Relaxed structures from a DFT study of interstitial C in SiC (F-43m)

They can include metastable forms and reference structures, such as a clean host or a free molecule. Learned potentials proposed many of the starting structures, and made any amorphous part.

A periodic cell (C129Si128, charge +1, net moment 1 μB), relaxed in r2SCAN:
257
Lattice="-8.7134 8.7134 8.7134 8.7134 -8.7134 8.7134 8.7134 8.7134 -8.7134" pbc="T T T"
C 7.624 7.631 -7.625
Si 8.719 6.55 -6.538
C 7.624 5.461 -5.446
Si 8.729 4.401 -4.351
Si 6.529 6.55 -4.353
Si 6.532 10.888 -4.356
C 11.984 3.271 -3.268
C 5.432 5.466 -3.263
C 9.812 5.468 -3.261
C 7.623 7.631 -3.266
C 5.441 9.803 -3.265
C 7.623 3.327 -3.239
Si 4.344 2.188 -2.179
Si 6.523 4.4 -2.15
Si 10.891 4.359 -2.183
Si 8.714 6.55 -2.174
Si 4.346 6.55 -2.17
Si 2.17 8.718 -2.168
Si 6.533 8.717 -2.175
Si 4.354 10.89 -2.174
Si 2.18 13.072 -2.179
C 5.444 3.273 -1.094
C 9.796 3.262 -1.107
C 14.157 3.261 -1.094
C 3.264 5.449 -1.087
C 11.978 5.443 -1.091
C 7.625 5.466 -1.079
C 1.083 7.629 -1.071
C 5.444 7.631 -1.084
C 3.264 9.803 -1.08
C 1.09 11.986 -1.084
C 5.445 11.975 -1.086
Si 0.001 0.004 -0.003
Si 13.067 0.002 -0.004
Si 2.18 2.176 -0.004
Si 6.535 2.18 -0.007
Si 10.883 2.174 -0.01
Si 15.246 2.174 -0.003
Si 13.06 4.341 -0.008
Si 4.354 4.358 0.001
Si 8.709 4.354 -0.007
Si 2.178 6.532 0.005
Si 6.534 6.545 0.008
Si 10.882 6.528 -0.005
Si -0.012 8.718 0.015
Si 4.358 8.715 0.005
Si 2.19 10.902 0.001
Si 6.536 10.889 0.004
C 3.278 -1.079 1.083
C 11.973 -1.08 1.085
C 1.093 1.089 1.087
C 5.452 1.089 1.081
C 9.796 1.089 1.081
C 14.155 1.089 1.087
C 3.274 3.259 1.085
C 7.623 3.265 1.081
C 11.969 3.258 1.083
C 1.098 5.423 1.083
C 5.449 5.444 1.087
C 9.796 5.438 1.085
C 3.271 7.621 1.091
C 7.624 7.627 1.094
C 1.081 9.819 1.122
C 5.446 9.802 1.093
C 3.278 11.994 1.09
C 1.102 14.18 1.084
Si 0.149 11.118 2.103
Si 4.378 -2.155 2.175
Si 8.71 -2.174 2.177
Si 13.058 -2.16 2.177
Si 2.185 0.005 2.175
Si 6.541 0.005 2.175
Si 10.883 0.005 2.176
Si 15.246 0.004 2.178
Si 0.002 2.174 2.178
Si 4.365 2.173 2.176
Si 8.706 2.173 2.175
Si 13.062 2.173 2.175
Si 2.19 4.338 2.177
Si 10.87 4.334 2.175
Si 6.538 4.352 2.177
Si 0.015 6.49 2.173
Si 4.364 6.526 2.18
Si 8.71 6.53 2.177
Si 2.198 8.705 2.188
Si 6.536 8.713 2.182
Si 4.364 10.897 2.178
Si 2.237 13.133 2.172
C 7.624 -3.263 3.268
C 3.301 -3.229 3.271
C 11.946 -3.229 3.264
C 1.094 -1.082 3.267
C 5.459 -1.077 3.269
C 9.789 -1.077 3.267
C 14.153 -1.082 3.268
C -1.09 1.089 3.268
C 3.275 1.089 3.268
C 7.624 1.089 3.268
C 11.973 1.089 3.268
C 1.094 3.26 3.268
C 5.459 3.255 3.267
C 9.789 3.255 3.269
C 14.153 3.26 3.267
C -1.09 5.431 3.268
C 3.301 5.407 3.265
C 7.624 5.441 3.268
C 11.946 5.407 3.271
C 1.177 7.527 3.254
C 5.448 7.619 3.268
C 9.8 7.619 3.267
C -1.09 9.146 3.268
C 3.275 9.803 3.268
C -1.09 10.459 3.268
C 1.178 12.079 3.281
Si 2.198 10.9 4.347
Si 8.71 -4.352 4.358
Si 4.364 -4.348 4.356
Si 13.01 -4.293 4.363
Si 2.19 -2.16 4.358
Si 6.538 -2.174 4.359
Si 10.87 -2.155 4.36
Si 0.002 0.004 4.357
Si 4.365 0.005 4.359
Si 8.706 0.005 4.36
Si 13.062 0.005 4.36
Si 2.185 2.173 4.36
Si 6.541 2.173 4.36
Si 10.883 2.173 4.359
Si 0.005 4.342 4.36
Si 4.378 4.334 4.36
Si 13.058 4.338 4.358
Si 8.71 4.352 4.359
Si -2.195 6.49 4.362
Si 2.237 6.472 4.363
Si 6.537 6.53 4.358
Si 10.883 6.526 4.356
Si 0.149 8.488 4.433
Si 4.364 8.708 4.357
Si 8.711 8.713 4.353
Si -2.329 11.118 4.433
C 11.969 -5.433 5.446
C 5.449 -3.265 5.448
C 1.093 1.089 5.449
C -1.089 3.261 5.447
C 9.798 5.444 5.448
C 3.278 7.612 5.446
C 7.623 7.627 5.441
C -3.261 9.819 5.413
C 1.081 9.786 5.413
C 5.446 9.803 5.442
C 9.796 -3.259 5.451
C 3.274 -1.08 5.451
C 7.623 -1.087 5.454
C 11.97 -1.079 5.453
C 5.452 1.089 5.454
C 9.796 1.089 5.454
C 3.278 3.258 5.453
C 7.624 3.265 5.454
C 11.973 3.259 5.451
C -3.278 5.423 5.452
C 1.102 5.425 5.451
C 5.451 5.438 5.451
C -1.09 7.564 5.474
Si 6.534 -4.367 6.527
Si 10.882 -4.35 6.54
Si 4.354 -2.18 6.534
Si 8.709 -2.176 6.542
Si 2.18 0.002 6.539
Si 6.535 -0.002 6.542
Si 0.001 2.174 6.538
Si 4.364 2.174 6.545
Si 8.713 2.18 6.542
Si -2.18 4.342 6.539
Si 2.187 4.341 6.543
Si 6.538 4.354 6.542
Si -4.357 6.532 6.531
Si 4.365 6.528 6.54
Si 8.714 6.545 6.527
Si -2.168 8.718 6.52
Si 2.19 8.703 6.535
Si 6.536 8.716 6.531
Si -0.012 10.887 6.52
Si 4.358 10.891 6.53
Si 0.011 6.491 6.563
C 9.802 -5.452 7.621
C 7.625 -3.288 7.615
C 1.089 -1.083 7.628
C 5.444 -1.095 7.63
C -1.09 1.089 7.627
C 3.27 1.089 7.634
C 7.624 1.089 7.638
C 1.09 3.261 7.629
C 5.451 3.262 7.643
C -5.444 5.449 7.622
C -1.091 5.426 7.634
C 3.27 5.443 7.627
C 7.622 5.466 7.615
C -3.262 7.629 7.606
C 1.09 7.619 7.619
C 5.445 7.63 7.621
C -5.443 9.803 7.615
C -1.09 9.803 7.61
C 3.264 9.802 7.615
Si 8.714 -4.372 8.71
Si 6.523 -2.222 8.686
Si -0.002 0.002 8.717
Si 4.344 -0.01 8.714
Si 2.176 2.177 8.719
Si 6.546 2.174 8.729
Si 0 4.346 8.722
Si -4.348 4.363 8.709
Si 4.356 4.359 8.718
Si 8.724 4.4 8.686
Si -2.175 6.537 8.707
Si 2.18 6.533 8.715
Si 6.533 6.55 8.71
Si -6.526 6.55 8.706
Si -4.349 8.718 8.704
Si -0.001 8.712 8.707
C 7.623 -5.453 9.802
C 5.432 -3.288 9.798
C 3.256 -1.102 9.803
C 7.624 -1.149 9.775
C 1.088 1.089 9.807
C 5.453 1.073 9.836
C -1.09 3.264 9.808
C 3.263 3.271 9.804
C 7.624 3.327 9.775
C 1.085 5.448 9.8
C -3.262 5.454 9.798
C 5.436 5.468 9.796
C -1.089 7.627 9.795
Si 6.385 -0.226 10.816
Si 6.529 -4.372 10.889
Si 4.297 -2.242 10.886
Si 2.169 -0.005 10.891
Si -0.002 2.178 10.895
Si 4.336 2.186 10.902
Si -2.176 4.362 10.891
Si 2.17 4.366 10.893
Si 6.519 4.401 10.886
C 5.356 -1.187 11.994
C -1.09 1.089 11.981
C 3.259 1.089 11.981
C -3.266 3.273 11.981
C 1.086 3.273 11.982
C 5.356 3.365 11.968
Si 4.336 -0.008 13.06
Si -2.177 2.178 13.067
Si 2.169 2.184 13.071
C 3.263 -1.092 14.158
C 1.088 1.089 14.156
C -1.089 3.264 14.154
Si 2.176 0.001 15.243
Si -0.002 2.176 15.245
C 1.09 -1.083 16.333
C -1.09 1.089 16.335

A periodic cell (C129Si128, net moment 2 μB), relaxed in r2SCAN:
257
Lattice="-8.7134 8.7134 8.7134 8.7134 -8.7134 8.7134 8.7134 8.7134 -8.7134" pbc="T T T"
Si 6.536 8.709 -6.531
C 5.445 7.627 -5.435
C 9.797 7.615 -5.446
C 7.623 9.798 -5.444
C 7.625 5.517 -5.35
Si 13.068 4.354 -4.352
Si 10.888 6.531 -4.353
Si 4.354 8.717 -4.353
Si 8.71 8.712 -4.352
Si 4.312 4.363 -4.299
Si 8.724 4.368 -4.317
Si 6.528 6.579 -4.299
C 7.624 3.268 -3.251
C 3.264 7.627 -3.264
C 5.445 9.805 -3.264
C 3.24 3.267 -3.23
C 12.008 3.268 -3.23
C 5.434 5.458 -3.241
C 9.811 5.454 -3.241
C 7.625 7.652 -3.23
Si 4.347 2.177 -2.161
Si 8.718 2.174 -2.165
Si 13.087 2.176 -2.159
Si 2.161 4.359 -2.159
Si 6.53 4.361 -2.165
Si 10.9 4.358 -2.161
Si 4.347 6.545 -2.161
Si 8.715 6.544 -2.161
Si 6.532 8.73 -2.159
Si 4.354 10.895 -2.183
C 3.261 1.086 -1.08
C 7.625 1.085 -1.08
C 11.991 1.084 -1.078
C 5.441 3.268 -1.08
C 9.806 3.267 -1.08
C 3.257 5.452 -1.078
C 7.623 5.45 -1.08
C 5.44 7.634 -1.078
C 3.258 9.808 -1.088
C 5.441 11.982 -1.09
Si 8.716 -0.006 0.005
Si 2.17 2.176 0.005
Si 6.533 2.176 0.004
Si 10.898 2.175 0.005
Si 4.35 4.36 0.005
Si 8.715 4.359 0.004
Si 2.169 6.543 0.003
Si 6.532 6.542 0.005
Si 4.348 8.723 0.003
Si 2.169 10.908 -0.005
Si 4.351 13.069 -0.003
Si 2.174 15.245 -0.008
C 1.082 1.084 1.089
C 5.441 1.085 1.089
C 9.807 1.085 1.09
C 14.166 1.084 1.09
C -1.09 3.268 1.089
C 3.26 3.268 1.089
C 7.624 3.268 1.089
C 11.987 3.268 1.089
C 1.082 5.451 1.09
C 5.441 5.451 1.09
C 9.807 5.451 1.089
C -1.09 7.631 1.089
C 3.258 7.634 1.091
C 7.624 7.631 1.089
C 1.063 9.829 1.108
C 5.44 9.81 1.09
C 3.261 11.981 1.089
C 1.063 14.133 1.071
C -1.09 16.331 1.089
C -1.09 11.981 1.776
Si 13.073 -2.182 2.187
Si 2.169 -0.008 2.176
Si 6.532 -0.006 2.174
Si 10.898 -0.006 2.175
Si -0.007 2.176 2.176
Si 4.35 2.175 2.174
Si 8.715 2.176 2.175
Si 13.078 2.176 2.174
Si -2.172 4.359 2.176
Si 2.17 4.359 2.174
Si 6.533 4.359 2.175
Si 10.898 4.36 2.174
Si -0.002 6.54 2.182
Si 4.35 6.541 2.175
Si 8.716 6.542 2.174
Si -2.163 8.723 2.184
Si 2.174 8.717 2.187
Si 6.533 8.722 2.174
Si 4.351 10.893 2.182
Si 2.169 13.054 2.184
Si -0.016 15.239 2.184
Si 0.086 10.806 2.402
Si -2.265 13.156 2.402
C 11.978 -3.267 3.279
C 5.44 -1.099 3.257
C 9.805 -1.096 3.259
C 3.257 1.084 3.257
C 7.623 1.085 3.259
C 11.987 1.086 3.259
C -3.256 3.267 3.258
C 1.077 3.268 3.258
C 5.441 3.267 3.259
C 9.806 3.268 3.259
C 3.261 5.449 3.259
C -1.089 5.45 3.269
C 7.625 5.45 3.259
C -3.263 7.633 3.267
C 1.089 7.622 3.279
C 5.442 7.631 3.259
C 3.27 9.802 3.279
C 5.441 11.98 3.269
C 3.258 14.154 3.267
C -1.09 9.732 3.364
C -3.339 11.98 3.364
C 1.16 11.982 3.364
Si 6.532 -2.195 4.338
Si 4.347 -0.009 4.34
Si 8.715 -0.009 4.34
Si 2.161 2.176 4.338
Si 6.53 2.174 4.344
Si 10.9 2.177 4.34
Si 4.347 4.358 4.34
Si 8.718 4.361 4.344
Si 6.533 6.544 4.34
Si 8.714 -4.358 4.357
Si 10.888 -2.176 4.36
Si -2.177 2.178 4.357
Si -0.002 4.358 4.357
Si -2.176 6.537 4.362
Si 2.18 6.532 4.36
Si -4.353 8.717 4.36
Si 0.006 8.669 4.415
Si 4.359 8.711 4.36
Si -2.19 10.881 4.396
Si 2.222 10.885 4.415
C 7.624 -5.446 5.446
C 5.445 -3.27 5.443
C 9.8 -3.267 5.449
C 3.264 -1.092 5.443
C 7.625 -1.116 5.409
C 1.087 1.089 5.443
C 5.434 1.078 5.42
C 9.811 1.081 5.42
C -1.09 3.268 5.446
C 3.24 3.268 5.409
C 7.624 3.268 5.43
C 12.008 3.267 5.409
C -3.266 5.447 5.443
C 1.089 5.444 5.449
C 5.437 5.454 5.42
C 9.814 5.458 5.42
C -5.443 7.627 5.443
C 3.27 7.622 5.45
C 7.623 7.652 5.409
C 5.448 9.802 5.449
C -1.09 7.597 5.483
C -3.276 9.794 5.472
C 1.1 9.791 5.473
Si 8.712 -6.536 6.536
Si 6.536 -4.356 6.536
Si 4.354 -2.181 6.532
Si 8.71 -2.176 6.531
Si 2.175 -0.002 6.532
Si 6.528 -0.044 6.477
Si 10.888 0.004 6.532
Si 0 2.18 6.536
Si 4.312 2.172 6.477
Si 8.724 2.168 6.496
Si -2.18 4.355 6.536
Si 2.18 4.354 6.531
Si 6.524 4.368 6.496
Si 10.935 4.363 6.477
Si -4.354 6.538 6.532
Si 4.36 6.531 6.532
Si 8.719 6.579 6.477
Si -6.533 8.717 6.532
Si 6.538 8.712 6.531
Si 0.002 6.518 6.555
Si -2.18 8.704 6.553
Si 2.187 8.704 6.552
C 7.625 1.018 7.528
C 5.375 3.268 7.529
C 9.873 3.267 7.528
C 7.623 5.517 7.528
C 5.457 -5.445 7.635
C 9.79 -5.446 7.635
C 3.274 -3.264 7.633
C 7.623 -3.263 7.623
C 1.092 -1.083 7.633
C 5.445 -1.092 7.613
C 9.797 -1.08 7.625
C -1.089 1.101 7.635
C 3.265 1.089 7.613
C 1.093 3.267 7.623
C -5.444 5.446 7.613
C -1.09 5.434 7.635
C 3.276 5.441 7.625
C -3.271 7.618 7.633
C 1.094 7.614 7.635
C 5.451 7.615 7.625
C 7.625 9.798 7.623
Si 6.449 2.092 8.49
Si 8.799 4.443 8.49
Si 6.541 -6.537 8.717
Si 4.365 -4.354 8.718
Si 8.707 -4.354 8.717
Si 2.184 -2.172 8.717
Si 6.536 -2.173 8.71
Si 0.002 0.008 8.718
Si 4.36 0.004 8.706
Si 8.697 0.01 8.708
Si -2.181 2.185 8.717
Si 2.183 2.18 8.71
Si 4.366 4.341 8.708
Si 0.002 4.35 8.717
Si -2.181 6.527 8.718
Si 2.186 6.526 8.717
Si 6.551 6.526 8.708
Si -4.363 8.707 8.717
Si 4.366 8.705 8.717
Si 8.712 8.709 8.71
C 7.624 3.268 9.117
C 5.452 -3.262 9.803
C 3.277 -1.08 9.801
C 1.094 1.096 9.803
C 5.472 1.116 9.785
C -1.09 3.268 9.803
C 3.273 3.268 9.803
C -3.273 5.439 9.803
C 1.094 5.439 9.803
C 5.472 5.42 9.821
C -5.456 7.615 9.801
C -1.09 7.618 9.803
C 3.277 7.615 9.805
Si 4.366 -2.17 10.889
Si 2.186 0.01 10.889
Si 0.002 2.185 10.889
Si 4.366 2.194 10.897
Si -2.181 4.35 10.889
Si 2.183 4.356 10.895
Si -4.365 6.526 10.889
Si 0.002 6.527 10.888
C 3.277 -3.262 11.971
C 1.094 -1.079 11.971
C -1.09 1.101 11.971
C 3.276 1.094 11.981
C 1.093 3.268 11.983
C -1.089 5.434 11.971
Si 4.373 -4.354 13.051
Si 2.187 -2.169 13.054
Si 0.002 0.017 13.051
Si -2.18 2.18 13.07
Si 2.18 2.182 13.075
C 1.089 1.091 14.156
C 1.089 -1.087 16.327
